Relaxed structures from a DFT study of the 180° domain wall on (11-20) in wurtzite Al0.875B0.125N

They can include metastable forms and reference structures, such as a clean host or a free molecule. Learned potentials proposed many of the starting structures, and made any amorphous part.

The alloy with the wall at one place (105 Al, 15 B and 120 N atoms), relaxed in r2SCAN+rVV10:
240
Lattice="9.7488 0 -0.0079 0 10.5319 0.0125 -0.0187 2.6594 22.8685" pbc="T T T"
N 2.794 2.865 0.747
Al 4.694 2.803 0.772
N 7.552 2.895 0.823
Al 9.451 2.901 0.771
N 0.282 4.644 0.781
Al 2.209 4.61 0.768
N 5.154 4.587 0.813
N 2.794 8.188 0.847
Al 4.705 8.275 0.837
Al 9.427 8.269 0.811
N 7.466 8.399 0.811
N 0.372 9.938 0.81
Al 2.257 9.928 0.816
B 6.871 9.988 0.83
Al 7.034 4.632 0.883
N 5.236 10.112 0.859
N 7.553 10.734 2.12
Al 9.432 0.272 2.238
B 4.592 0.301 2.284
N 5.113 1.829 2.328
N 0.321 2.021 2.297
Al 2.236 2.017 2.293
Al 6.979 1.989 2.301
N 2.776 5.53 2.288
Al 4.649 5.531 2.325
Al 9.432 5.527 2.303
N 0.266 7.293 2.288
Al 2.156 7.277 2.332
Al 7.037 7.325 2.346
N 2.97 10.795 2.317
N 5.179 7.314 2.365
N 7.535 5.481 2.477
N 5.099 10.012 3.624
Al 6.992 9.932 3.715
Al 4.653 2.895 3.841
N 2.779 2.963 3.828
Al 9.431 2.956 3.791
N 7.516 3.091 3.8
N 0.327 4.681 3.816
Al 2.175 4.726 3.844
B 6.988 4.69 3.845
Al 2.206 9.913 3.82
N 0.322 9.96 3.783
N 5.351 4.682 3.889
Al 4.543 8.206 3.871
N 7.648 8.194 3.868
Al 9.546 8.18 3.851
N 2.662 8.074 3.992
N 7.545 5.466 5.188
N 0.265 2.056 5.324
Al 2.154 2.057 5.331
Al 7.03 2.087 5.337
Al 9.494 5.563 5.314
B 2.195 7.29 5.346
N 2.741 10.826 5.329
Al 4.6 10.775 5.301
N 7.566 10.82 5.28
Al 9.467 10.811 5.316
N 5.17 2.026 5.407
Al 4.602 5.637 5.411
N 2.713 5.749 5.352
N 0.527 7.301 5.368
Al 7.013 7.291 5.352
N 5.142 7.43 5.487
N 2.859 8.056 6.704
N 2.727 2.955 6.847
Al 6.992 4.698 6.85
B 4.52 8.086 6.785
N 5.081 9.689 6.837
Al 2.216 9.875 6.825
Al 6.997 9.866 6.828
N 7.587 2.937 6.884
Al 9.468 2.944 6.855
Al 4.587 2.952 6.92
N 0.335 4.698 6.859
Al 2.214 4.739 6.899
N 7.676 8.13 6.878
Al 9.554 8.157 6.871
N 0.33 9.931 6.851
N 5.074 4.785 7.029
N 5.017 7.214 8.205
N 7.687 5.572 8.334
N 0.282 2.048 8.39
N 5.152 2.015 8.436
Al 7.037 2.039 8.418
Al 2.154 2.094 8.384
B 4.523 5.536 8.371
Al 9.558 5.578 8.385
N 0.398 7.329 8.424
Al 2.298 7.262 8.37
Al 6.952 7.27 8.371
N 2.72 10.822 8.371
Al 4.59 10.752 8.359
N 7.583 10.772 8.374
Al 9.473 10.801 8.377
N 2.869 5.463 8.534
N 5.16 4.812 9.661
Al 7.02 4.772 9.847
Al 4.568 3.034 9.905
N 7.625 3.008 9.935
Al 9.519 2.992 9.9
N 2.685 3.146 9.891
N 0.542 4.725 9.908
B 2.218 4.696 9.904
Al 4.64 8.149 9.852
N 2.787 8.188 9.914
N 0.271 9.916 9.942
Al 2.15 9.93 9.907
N 5.179 9.939 9.918
N 7.512 8.062 10.044
Al 9.431 8.146 9.956
Al 7.035 9.894 9.955
N 2.752 5.46 11.244
Al 4.674 5.532 11.306
N 5.344 7.251 11.345
N 0.272 2.075 11.402
Al 2.167 2.115 11.376
Al 7.018 2.077 11.435
Al 9.499 5.598 11.394
N 7.54 5.757 11.37
Al 2.181 7.241 11.383
B 6.978 7.267 11.367
N 2.713 10.893 11.378
Al 4.61 10.915 11.406
N 7.612 10.856 11.426
Al 9.52 10.871 11.446
N 5.117 2.199 11.535
N 0.313 7.323 11.486
N 7.229 8.093 12.812
N 4.816 4.492 12.939
Al 2.886 4.602 12.933
Al 0.372 2.894 13.048
N 2.229 2.933 13.012
B 5.347 2.966 12.995
N 9.504 4.645 13.001
Al 7.603 4.712 12.964
N 2.326 8.18 13.005
Al 5.311 8.184 12.959
Al 2.794 9.947 12.99
N 4.701 9.931 12.974
Al 7.734 9.888 12.996
N 6.985 2.966 13.055
Al 0.442 8.259 13.097
N 9.666 10.041 13.153
N 4.756 2.149 14.324
N 2.293 5.536 14.434
Al 5.277 10.859 14.449
N 9.614 1.805 14.513
Al 2.849 2.042 14.466
Al 7.713 1.996 14.493
Al 5.286 5.523 14.486
Al 0.421 5.571 14.489
N 7.147 5.586 14.507
N 4.691 7.291 14.493
Al 7.761 7.326 14.466
B 0.466 10.765 14.476
N 2.082 10.819 14.494
N 7.12 10.782 14.479
Al 2.821 7.304 14.552
N 9.678 7.399 14.675
N -0.014 9.836 15.868
Al 0.427 2.856 16.008
N 2.309 2.938 16.028
Al 5.284 2.933 16.007
N 7.159 2.913 16.023
Al 2.853 4.733 16.024
Al 7.73 4.682 16.02
N 9.621 4.651 15.999
B 0.463 8.172 16.019
Al 5.21 8.227 16.035
N 7.077 8.217 15.95
Al 2.716 9.906 16.024
Al 7.807 9.918 15.963
N 4.606 9.995 15.973
N 4.716 4.71 16.075
N 2.167 8.09 16.177
N 9.577 7.463 17.314
N 7.123 5.602 17.522
Al 0.443 5.666 17.472
N 2.359 5.787 17.535
Al 7.68 7.364 17.466
Al 0.407 10.777 17.49
Al 5.271 10.759 17.542
N 7.155 10.793 17.492
Al 2.859 2.049 17.563
Al 5.241 5.665 17.611
B 2.819 7.356 17.581
N 2.273 10.822 17.567
N 9.587 12.55 17.551
N 4.737 12.572 17.627
Al 7.71 12.568 17.579
N 4.562 7.45 17.671
N 2.288 8.076 18.885
N 9.57 4.751 18.991
Al 0.411 8.183 18.953
B 5.265 8.162 19.004
N 6.886 8.168 18.995
Al 2.869 9.858 19.03
Al 7.65 9.909 19.043
N 9.542 9.923 19.029
N 7.15 2.944 19.104
Al 0.401 2.962 19.051
N 2.302 2.989 19.064
Al 7.684 4.719 19.051
Al 2.87 4.776 19.069
N 4.756 9.728 19.094
Al 5.29 2.985 19.174
N 4.766 4.801 19.225
N 4.807 7.184 20.45
B 5.351 5.55 20.49
Al 2.908 7.287 20.491
N 9.462 7.335 20.475
N 2.289 10.824 20.548
Al 0.364 5.591 20.57
N 2.224 5.583 20.588
N 6.92 5.553 20.563
Al 7.562 7.32 20.552
Al 0.386 10.841 20.567
Al 5.267 10.814 20.614
N 7.113 10.831 20.553
Al 2.887 12.607 20.613
N 9.54 12.604 20.576
Al 7.666 12.587 20.659
N 4.777 12.666 20.801
Al 2.922 4.647 22.006
N 4.86 4.581 21.954
N 9.428 4.68 22.017
Al 0.319 8.236 22.021
N 2.254 8.204 21.989
Al 5.245 8.159 22.034
Al 0.387 2.991 22.067
N 2.256 2.968 22.064
B 5.361 3.01 22.097
Al 7.499 4.648 22.098
N 7.14 8.224 22.123
Al 2.836 9.943 22.101
N 4.728 9.929 22.124
Al 7.609 10.003 22.11
N 9.519 9.991 22.093
N 6.939 2.86 22.233

The alloy with the wall at one place (105 Al, 15 B and 120 N atoms), relaxed in r2SCAN+rVV10:
240
Lattice="9.7488 0 0.0013 0 10.5319 0.0084 0.0027 2.6503 22.8798" pbc="T T T"
N 7.565 8.066 0.62
N 5.088 4.454 0.74
Al 2.283 4.622 0.736
B 4.544 2.92 0.802
N 7.662 2.94 0.791
Al 9.521 2.876 0.842
N 0.379 4.632 0.817
Al 7.015 4.637 0.762
N 2.654 8.147 0.801
Al 4.6 8.181 0.809
Al 9.44 8.201 0.833
Al 2.135 9.913 0.84
N 5.204 9.912 0.8
Al 7.11 9.866 0.752
N 2.902 2.901 0.877
N 0.208 10.003 0.939
N 5.134 2.123 2.132
Al 7.04 2.011 2.235
Al 4.611 0.303 2.266
N 0.267 1.771 2.312
Al 2.17 1.967 2.321
Al 4.608 5.495 2.284
N 7.591 5.505 2.286
Al 9.461 5.545 2.301
N 2.746 5.561 2.262
N 5.199 7.278 2.337
Al 7.083 7.275 2.256
N 2.767 10.748 2.348
B 9.419 10.733 2.266
N 7.802 10.78 2.26
Al 2.107 7.293 2.365
N 0.217 7.374 2.448
N 0.168 9.813 3.65
B 9.472 8.195 3.74
Al 9.448 2.822 3.805
N 2.724 2.925 3.829
Al 4.601 2.911 3.811
N 7.566 2.862 3.823
N 0.283 4.608 3.791
Al 2.154 4.701 3.802
Al 7.029 4.65 3.842
N 7.83 8.138 3.796
Al 2.073 9.858 3.82
N 5.255 9.94 3.786
Al 7.157 9.902 3.786
N 5.145 4.699 3.899
Al 4.583 8.189 3.869
N 2.706 8.089 3.96
N 0.449 7.424 5.144
B 2.166 7.332 5.237
Al 2.149 2.023 5.343
Al 9.527 5.609 5.285
N 2.641 5.777 5.296
Al 7.072 7.326 5.346
Al 9.46 10.736 5.29
N 2.724 10.789 5.298
N 0.27 1.985 5.351
N 5.15 2.012 5.406
Al 7.027 2.003 5.389
N 7.625 5.556 5.351
Al 4.54 5.665 5.413
Al 4.602 10.74 5.35
N 7.589 10.764 5.368
N 5.171 7.432 5.486
N 2.868 8.083 6.651
B 4.512 8.128 6.742
N 2.717 2.954 6.839
N 0.314 4.701 6.83
Al 2.18 4.744 6.827
Al 9.547 8.153 6.785
N 0.343 9.913 6.833
Al 2.22 9.87 6.819
N 7.565 2.92 6.932
Al 9.463 2.924 6.875
Al 4.578 2.969 6.942
Al 7 4.701 6.897
N 7.678 8.128 6.884
N 5.072 9.691 6.9
Al 6.989 9.842 6.878
N 5.087 4.788 6.996
N 2.947 5.55 8.336
B 4.524 5.542 8.292
N 5.051 7.148 8.259
N 0.404 7.277 8.323
Al 2.3 7.294 8.297
N 0.311 2.043 8.419
Al 2.183 2.043 8.38
N 7.633 5.509 8.432
Al 9.496 5.537 8.394
Al 6.961 7.246 8.375
N 2.731 10.796 8.364
Al 4.584 10.791 8.439
N 7.576 10.813 8.357
Al 9.468 10.809 8.356
Al 6.979 2.033 8.501
N 5.089 2.125 8.57
N 5.02 4.571 9.709
N 2.945 2.928 9.832
B 4.509 3.046 9.767
Al 4.643 8.165 9.838
Al 9.497 8.169 9.836
Al 9.432 2.924 9.936
N 0.413 4.616 9.857
Al 6.954 4.555 9.87
Al 2.335 4.663 9.852
N 2.747 8.195 9.858
N 7.567 8.18 9.891
N 0.266 9.931 9.891
Al 2.167 9.929 9.902
Al 7.089 9.961 9.923
N 5.19 9.942 9.95
N 7.567 2.823 10.071
Al 5.179 5.477 11.421
N 7.073 5.529 11.417
B 7.74 2.032 11.495
Al 2.954 2.081 11.49
N 4.804 2.261 11.515
Al 0.459 5.535 11.469
N 2.37 5.536 11.494
Al 7.695 7.241 11.51
Al 2.847 7.307 11.495
N 4.745 7.273 11.488
N 9.602 7.263 11.453
Al 0.342 10.865 11.503
N 2.27 10.889 11.513
Al 5.331 10.995 11.514
N 7.24 11.025 11.492
N 9.374 2.028 11.559
B 5.375 2.937 12.837
N 7.043 2.853 12.799
Al 7.665 4.665 12.919
Al 0.376 2.916 12.985
N 2.229 2.904 12.977
N 4.821 4.485 12.987
Al 2.912 4.63 13.017
N 9.544 4.668 12.96
Al 0.35 8.175 12.985
N 2.23 8.2 12.997
Al 5.343 8.173 13.006
Al 2.866 9.945 13.025
N 9.598 9.949 13.019
N 4.743 9.95 12.974
Al 7.73 9.96 13.006
N 7.234 8.111 13.127
N 4.795 2.147 14.28
Al 7.677 2.04 14.41
Al 2.909 2.034 14.483
N 9.573 2.028 14.507
Al 0.354 5.576 14.485
N 2.256 5.597 14.502
Al 5.346 5.562 14.493
N 7.232 5.743 14.468
N 4.692 7.315 14.532
B 7.758 7.319 14.499
N 9.409 7.324 14.522
Al 2.848 7.375 14.542
N 7.1 10.821 14.511
Al 5.238 10.861 14.528
Al 0.466 10.81 14.555
N 2.396 10.736 14.706
N 7.181 8.088 15.842
Al 0.422 2.908 16.024
N 2.322 2.912 16.022
Al 5.297 2.894 15.954
N 7.159 2.954 15.956
Al 2.861 4.7 16.023
N 4.741 4.691 16.049
Al 7.74 4.729 15.992
N 9.609 4.677 16.031
Al 0.401 8.227 16.021
Al 5.282 8.24 16.049
Al 7.673 9.904 15.99
N 9.525 9.954 16.033
N 2.348 8.397 16.072
B 2.905 9.971 16.096
N 4.615 10.042 16.172
N 2.327 10.681 17.414
Al 0.424 5.581 17.544
N 2.306 5.626 17.531
Al 7.681 7.321 17.502
Al 0.435 10.781 17.526
B 5.293 10.758 17.514
N 6.92 10.767 17.509
N 4.794 12.343 17.52
Al 2.905 12.48 17.517
Al 7.67 12.534 17.501
N 7.167 5.548 17.551
Al 5.306 5.596 17.592
N 9.576 7.342 17.557
Al 2.905 7.393 17.608
N 9.571 12.537 17.555
N 4.795 7.434 17.693
N 4.848 9.878 18.921
N 2.309 2.917 19.033
Al 5.3 2.853 19.037
B 5.303 8.237 18.978
N 6.914 8.181 19.029
Al 2.947 9.888 19.027
N 9.509 9.931 19.041
Al 0.42 2.91 19.063
N 7.172 2.878 19.066
N 4.73 4.643 19.087
Al 2.866 4.723 19.061
Al 7.73 4.68 19.087
N 9.625 4.69 19.086
Al 0.434 8.197 19.087
Al 7.602 9.921 19.072
N 2.32 8.123 19.229
N 4.597 7.463 20.385
B 2.909 7.383 20.509
N 2.25 10.812 20.524
Al 0.483 5.636 20.577
N 7.098 5.63 20.586
Al 5.224 5.659 20.591
N 2.393 5.785 20.577
N 9.505 7.334 20.564
Al 7.652 7.402 20.579
Al 0.359 10.796 20.579
Al 5.343 10.772 20.594
Al 7.741 12.53 20.622
Al 2.855 12.573 20.593
N 4.733 12.555 20.603
N 9.603 12.573 20.619
N 7.229 10.714 20.772
N 2.349 8.09 21.887
Al 5.209 8.215 22.017
Al 2.814 9.892 22.03
Al 0.377 2.984 22.119
N 2.288 2.981 22.099
Al 5.286 3.018 22.098
N 7.183 2.979 22.068
Al 7.725 4.722 22.059
N 9.645 4.731 22.066
Al 2.885 4.751 22.099
Al 0.399 8.18 22.052
N 7.159 8.411 22.104
N 4.663 9.941 22.085
B 7.77 9.912 22.096
N 9.465 9.905 22.097
N 4.769 4.817 22.239

The alloy with the wall at one place (105 Al, 15 B and 120 N atoms), relaxed in r2SCAN+rVV10:
240
Lattice="9.7488 0 0 0 10.5319 0 0.0056 2.6685 22.8777" pbc="T T T"
N 7.555 8.085 0.605
N 5.078 4.47 0.717
Al 2.268 4.632 0.723
Al 7.098 9.883 0.743
B 4.537 2.933 0.782
Al 9.509 2.893 0.833
N 7.652 2.958 0.781
N 0.366 4.647 0.811
Al 7.005 4.653 0.752
N 2.643 8.165 0.777
Al 4.589 8.204 0.774
Al 9.426 8.22 0.816
Al 2.121 9.929 0.825
N 5.192 9.93 0.779
N 2.888 2.916 0.861
N 0.195 10.019 0.928
N 5.12 2.149 2.096
Al 4.594 0.336 2.231
N 7.786 0.269 2.239
Al 7.026 2.034 2.225
Al 4.59 5.521 2.242
N 2.729 5.582 2.243
Al 7.073 7.295 2.237
B 9.402 10.752 2.244
N 0.25 1.787 2.3
Al 2.148 1.986 2.303
N 7.577 5.527 2.271
Al 9.443 5.565 2.287
Al 2.082 7.31 2.331
N 5.189 7.299 2.29
N 2.751 10.769 2.321
N 0.197 7.393 2.43
N 0.145 9.833 3.634
B 9.453 8.218 3.721
N 5.233 9.971 3.745
Al 9.429 2.842 3.79
N 7.553 2.889 3.806
N 2.697 2.952 3.803
Al 4.574 2.952 3.754
N 0.26 4.63 3.78
Al 2.126 4.722 3.781
N 5.13 4.735 3.849
Al 7.016 4.674 3.827
Al 4.558 8.228 3.779
N 7.811 8.163 3.782
Al 2.048 9.884 3.799
Al 7.135 9.929 3.771
N 2.68 8.109 3.92
N 0.435 7.439 5.122
B 2.122 7.342 5.184
N 0.243 2.005 5.332
Al 2.121 2.053 5.324
N 5.128 2.072 5.305
N 7.603 5.582 5.338
Al 9.508 5.621 5.278
Al 4.51 5.696 5.334
N 2.614 5.797 5.28
Al 7.058 7.354 5.33
N 2.699 10.818 5.276
Al 4.58 10.819 5.286
Al 9.428 10.76 5.269
Al 6.996 2.038 5.378
N 5.134 7.478 5.405
N 7.556 10.789 5.357
B 4.41 8.328 6.433
N 2.88 8.133 6.583
N 2.702 2.971 6.823
N 0.305 4.707 6.827
Al 2.163 4.743 6.829
Al 9.531 8.153 6.782
N 5.041 9.675 6.785
N 0.308 9.911 6.799
Al 2.166 9.899 6.796
N 7.535 2.946 6.933
Al 9.424 2.933 6.871
Al 4.565 2.97 6.901
Al 6.981 4.725 6.9
N 5.075 4.857 6.938
N 7.656 8.138 6.886
Al 6.974 9.86 6.873
B 4.489 5.793 7.992
N 5.077 1.93 8.275
N 0.283 2.018 8.346
Al 2.205 2.003 8.348
N 3.02 5.549 8.308
N 0.472 7.264 8.263
Al 2.403 7.306 8.278
N 2.682 10.746 8.344
Al 4.576 10.746 8.326
Al 9.462 10.815 8.317
N 7.614 5.544 8.397
Al 9.479 5.573 8.361
N 5.064 7.057 8.401
Al 6.953 7.236 8.37
N 7.545 10.804 8.359
Al 6.875 2.002 8.471
Al 3.098 4.545 9.93
N 9.551 4.622 9.948
Al 0.478 8.171 9.905
N 2.383 8.162 9.947
N 9.604 9.904 9.94
Al 0.366 2.9 9.975
N 2.265 2.893 9.972
Al 7.629 4.585 9.997
Al 5.171 8.112 9.984
N 7.087 8.186 9.994
Al 2.834 9.937 10.013
N 4.735 9.929 10.002
Al 7.687 9.934 9.99
N 4.925 4.297 10.155
N 7.007 2.779 10.255
B 5.504 3.038 10.528
Al 0.463 5.496 11.427
N 2.358 5.466 11.427
N 9.629 7.275 11.417
B 7.682 2.005 11.512
N 9.318 2.042 11.464
Al 2.943 2.076 11.474
Al 5.335 5.437 11.527
N 7.174 5.545 11.49
Al 2.867 7.246 11.495
Al 7.751 7.279 11.489
Al 0.356 10.841 11.463
N 2.268 10.858 11.528
Al 5.354 10.879 11.497
N 7.227 10.965 11.514
N 4.849 2.18 11.615
N 4.731 7.207 11.552
N 7.054 2.836 12.886
Al 0.37 2.888 12.963
N 2.242 2.869 12.995
B 5.385 2.898 13.011
Al 2.918 4.609 13.009
Al 7.715 4.658 12.992
N 9.588 4.655 12.978
Al 0.367 8.16 12.988
N 2.247 8.158 13.008
N 4.75 9.909 13.002
Al 7.749 9.937 13.042
N 9.622 9.946 13.015
N 4.846 4.453 13.088
Al 5.361 8.135 13.053
Al 2.868 9.908 13.051
N 7.261 8.091 13.151
N 4.808 2.124 14.33
Al 2.912 2.016 14.499
Al 7.702 2.018 14.456
N 9.59 2.012 14.503
Al 0.384 5.562 14.495
N 2.279 5.578 14.506
N 7.249 5.736 14.512
B 7.777 7.307 14.514
N 9.428 7.311 14.527
Al 5.251 10.834 14.545
N 7.111 10.805 14.534
Al 5.361 5.542 14.553
N 4.708 7.293 14.577
Al 2.864 7.354 14.557
Al 0.482 10.795 14.557
N 2.409 10.718 14.721
N 7.195 8.083 15.861
Al 0.436 2.898 16.024
N 2.332 2.9 16.033
Al 5.311 2.882 15.995
N 7.172 2.946 15.985
Al 2.874 4.685 16.032
Al 7.759 4.72 16.021
N 9.625 4.666 16.041
Al 0.412 8.218 16.025
Al 7.686 9.893 16.011
N 9.536 9.945 16.037
N 4.75 4.671 16.096
Al 5.297 8.233 16.074
N 2.357 8.387 16.081
B 2.912 9.958 16.106
N 4.625 10.032 16.188
N 2.333 10.675 17.419
N 2.313 5.622 17.534
Al 7.692 7.316 17.515
Al 0.443 10.775 17.529
B 5.297 10.75 17.528
N 6.927 10.764 17.521
N 4.798 12.333 17.53
Al 2.909 12.472 17.519
Al 7.682 12.526 17.512
N 9.581 12.531 17.548
N 7.175 5.546 17.569
Al 0.434 5.577 17.55
Al 5.315 5.594 17.616
N 9.584 7.336 17.561
Al 2.911 7.387 17.614
N 4.8 7.428 17.709
N 4.85 9.876 18.924
N 2.311 2.919 19.033
Al 5.303 2.855 19.043
B 5.303 8.234 18.986
N 6.916 8.182 19.034
Al 2.949 9.886 19.027
N 9.51 9.93 19.04
Al 0.425 2.91 19.062
N 7.174 2.88 19.073
N 4.731 4.642 19.104
Al 2.869 4.723 19.064
Al 7.736 4.68 19.099
N 9.628 4.689 19.09
Al 0.437 8.198 19.087
Al 7.606 9.919 19.078
N 2.321 8.124 19.228
N 4.596 7.468 20.383
B 2.904 7.387 20.506
N 2.245 10.818 20.514
Al 0.482 5.643 20.575
N 7.097 5.638 20.587
Al 5.224 5.668 20.593
N 2.389 5.793 20.572
N 9.503 7.339 20.561
Al 7.652 7.406 20.58
Al 0.358 10.802 20.574
Al 5.342 10.779 20.585
Al 7.741 12.534 20.624
Al 2.853 12.577 20.591
N 4.729 12.558 20.602
N 9.6 12.577 20.615
N 7.226 10.722 20.768
N 2.339 8.098 21.879
Al 0.39 8.191 22.046
Al 5.206 8.227 22.005
Al 2.805 9.897 22.016
Al 0.369 2.997 22.11
N 2.28 2.993 22.088
Al 5.282 3.033 22.083
N 7.179 2.992 22.06
Al 7.721 4.733 22.057
N 9.639 4.743 22.061
Al 2.878 4.761 22.09
N 7.154 8.425 22.097
N 4.653 9.948 22.067
B 7.763 9.924 22.087
N 9.459 9.915 22.09
N 4.76 4.828 22.229

The alloy with the wall at one place (105 Al, 15 B and 120 N atoms), relaxed in r2SCAN+rVV10:
240
Lattice="9.7488 0 0 0 10.5319 0 0.0056 2.6685 22.8777" pbc="T T T"
N 7.572 8.066 0.62
N 5.094 4.455 0.742
Al 2.289 4.623 0.739
B 4.55 2.921 0.806
N 7.668 2.941 0.791
Al 9.527 2.877 0.84
N 0.385 4.633 0.817
Al 7.021 4.638 0.764
N 2.66 8.148 0.803
Al 4.606 8.182 0.812
Al 9.448 8.202 0.832
Al 2.141 9.915 0.843
N 5.21 9.913 0.801
Al 7.116 9.867 0.754
N 2.908 2.902 0.88
N 0.214 10.004 0.939
N 5.14 2.124 2.135
Al 7.046 2.013 2.237
Al 4.618 0.304 2.268
N 0.275 1.773 2.311
Al 2.177 1.968 2.327
Al 4.614 5.496 2.287
N 7.598 5.507 2.287
Al 9.468 5.548 2.299
N 2.753 5.562 2.265
N 5.206 7.28 2.34
Al 7.089 7.277 2.257
N 2.774 10.749 2.343
B 9.426 10.735 2.258
N 7.808 10.782 2.253
Al 2.114 7.295 2.369
N 0.225 7.376 2.448
N 0.175 9.817 3.65
B 9.479 8.199 3.741
Al 9.456 2.826 3.802
N 2.731 2.926 3.836
Al 4.608 2.913 3.817
N 7.574 2.866 3.823
N 0.29 4.612 3.79
Al 2.161 4.703 3.806
Al 7.037 4.654 3.844
N 7.837 8.141 3.797
Al 2.08 9.86 3.825
N 5.262 9.941 3.787
Al 7.164 9.906 3.788
N 5.152 4.7 3.901
Al 4.591 8.19 3.875
N 2.714 8.091 3.964
N 0.454 7.43 5.144
B 2.174 7.335 5.243
N 0.279 1.991 5.346
Al 9.535 5.616 5.28
N 2.649 5.778 5.301
Al 7.078 7.33 5.346
Al 9.468 10.744 5.287
N 2.731 10.79 5.304
Al 2.159 2.024 5.354
N 5.157 2.015 5.412
Al 7.033 2.009 5.391
N 7.633 5.56 5.351
Al 4.547 5.665 5.416
Al 4.609 10.741 5.352
N 7.597 10.771 5.369
N 5.178 7.429 5.49
N 2.873 8.082 6.658
N 0.326 4.709 6.825
Al 2.193 4.744 6.835
B 4.521 8.12 6.755
Al 9.553 8.162 6.783
N 0.349 9.92 6.831
Al 2.224 9.871 6.827
N 7.574 2.93 6.932
Al 9.473 2.933 6.866
N 2.728 2.954 6.856
Al 7.004 4.711 6.9
N 7.684 8.139 6.881
N 5.079 9.69 6.896
Al 6.998 9.854 6.882
Al 4.59 2.966 6.961
N 5.091 4.789 7.003
B 4.529 5.537 8.294
N 5.045 7.16 8.259
N 0.41 7.296 8.322
Al 2.308 7.291 8.302
N 0.314 2.062 8.402
Al 2.207 2.05 8.404
N 2.948 5.535 8.357
N 7.638 5.528 8.425
Al 9.505 5.555 8.373
Al 6.968 7.268 8.371
N 2.725 10.788 8.379
Al 4.583 10.775 8.422
N 7.584 10.816 8.368
Al 9.484 10.818 8.351
Al 6.993 2.04 8.495
N 5.105 2.102 8.571
N 5.073 4.569 9.722
N 2.991 2.908 9.915
Al 9.447 2.915 9.946
B 4.581 2.969 9.862
N 0.404 4.645 9.87
Al 6.956 4.599 9.893
Al 2.308 4.657 9.893
Al 4.611 8.131 9.878
N 2.748 8.18 9.892
N 7.608 8.206 9.904
Al 9.496 8.181 9.853
N 5.185 9.912 9.934
N 0.278 9.96 9.92
Al 7.037 9.988 9.943
Al 2.164 9.944 9.953
N 7.56 2.827 10.11
N 5.262 2.24 11.346
Al 4.685 5.476 11.344
Al 2.276 2.043 11.407
N 0.391 2.05 11.382
B 6.893 2.111 11.388
N 2.796 5.544 11.438
N 7.586 5.522 11.351
Al 9.493 5.53 11.363
N 0.275 7.28 11.382
Al 2.18 7.273 11.413
N 5.216 7.253 11.412
Al 7.116 7.271 11.436
Al 4.713 10.926 11.43
Al 9.419 10.921 11.403
N 2.803 10.835 11.457
N 7.469 11.054 11.454
N 6.995 2.876 12.845
B 5.401 2.981 12.909
Al 0.436 2.94 12.994
N 2.298 2.919 13.033
N 4.871 4.482 12.975
Al 2.925 4.623 13.037
N 9.548 4.644 12.989
Al 7.645 4.657 12.968
Al 0.302 8.207 12.995
N 2.222 8.201 13.028
Al 5.329 8.158 13.048
N 4.791 9.914 13.024
Al 7.649 9.946 13.033
N 9.557 9.973 12.988
N 7.249 8.094 13.15
Al 2.893 9.902 13.068
N 4.808 2.15 14.269
Al 7.691 2.037 14.404
Al 2.935 2.024 14.49
N 9.576 2.027 14.472
Al 0.368 5.576 14.474
N 2.262 5.591 14.503
Al 5.349 5.552 14.496
N 7.225 5.744 14.48
N 4.686 7.294 14.545
B 7.764 7.319 14.496
N 9.407 7.32 14.518
Al 2.845 7.364 14.541
Al 0.464 10.808 14.518
N 7.102 10.833 14.534
Al 5.253 10.866 14.537
N 2.397 10.734 14.706
N 7.183 8.09 15.846
Al 0.428 2.903 16.009
N 2.328 2.902 16.027
Al 5.308 2.891 15.957
N 7.17 2.954 15.951
Al 2.863 4.69 16.026
N 4.744 4.682 16.049
Al 7.751 4.729 15.997
N 9.619 4.676 16.024
Al 0.408 8.226 16.018
Al 7.684 9.902 15.999
N 9.536 9.956 16.015
Al 5.285 8.239 16.055
N 2.355 8.392 16.077
B 2.907 9.965 16.102
N 4.619 10.042 16.176
N 2.333 10.677 17.416
Al 0.43 5.579 17.541
N 2.313 5.622 17.532
Al 7.686 7.32 17.505
Al 0.442 10.778 17.516
B 5.298 10.755 17.519
N 6.927 10.766 17.514
N 4.801 12.341 17.51
Al 2.909 12.476 17.513
Al 7.677 12.532 17.491
N 9.578 12.536 17.534
N 7.172 5.547 17.552
Al 5.31 5.593 17.592
N 9.581 7.341 17.553
Al 2.91 7.39 17.611
N 4.8 7.431 17.696
N 4.853 9.877 18.922
N 2.314 2.915 19.034
Al 5.307 2.852 19.038
B 5.308 8.235 18.982
N 6.919 8.18 19.031
Al 2.951 9.886 19.029
N 9.516 9.932 19.034
Al 0.425 2.908 19.057
N 7.179 2.877 19.064
N 4.736 4.641 19.088
Al 2.872 4.721 19.063
Al 7.737 4.68 19.089
N 9.631 4.689 19.082
Al 0.439 8.196 19.085
Al 7.608 9.92 19.075
N 2.324 8.121 19.23
N 4.604 7.463 20.386
B 2.914 7.382 20.511
N 2.256 10.811 20.525
Al 0.489 5.635 20.576
N 7.104 5.629 20.586
Al 5.23 5.658 20.592
N 2.399 5.784 20.579
N 9.511 7.333 20.562
Al 7.658 7.401 20.581
Al 0.365 10.795 20.577
Al 5.349 10.771 20.597
Al 7.748 12.529 20.622
Al 2.861 12.572 20.595
N 4.739 12.555 20.603
N 9.609 12.572 20.614
N 7.235 10.714 20.772
N 2.355 8.09 21.888
Al 5.215 8.215 22.02
Al 2.82 9.892 22.033
Al 0.383 2.984 22.118
N 2.294 2.981 22.1
Al 5.292 3.017 22.1
N 7.189 2.978 22.067
Al 7.73 4.722 22.06
N 9.651 4.731 22.064
Al 2.892 4.752 22.103
Al 0.406 8.18 22.052
N 7.165 8.412 22.105
N 4.669 9.941 22.087
B 7.776 9.912 22.098
N 9.471 9.905 22.095
N 4.775 4.817 22.241
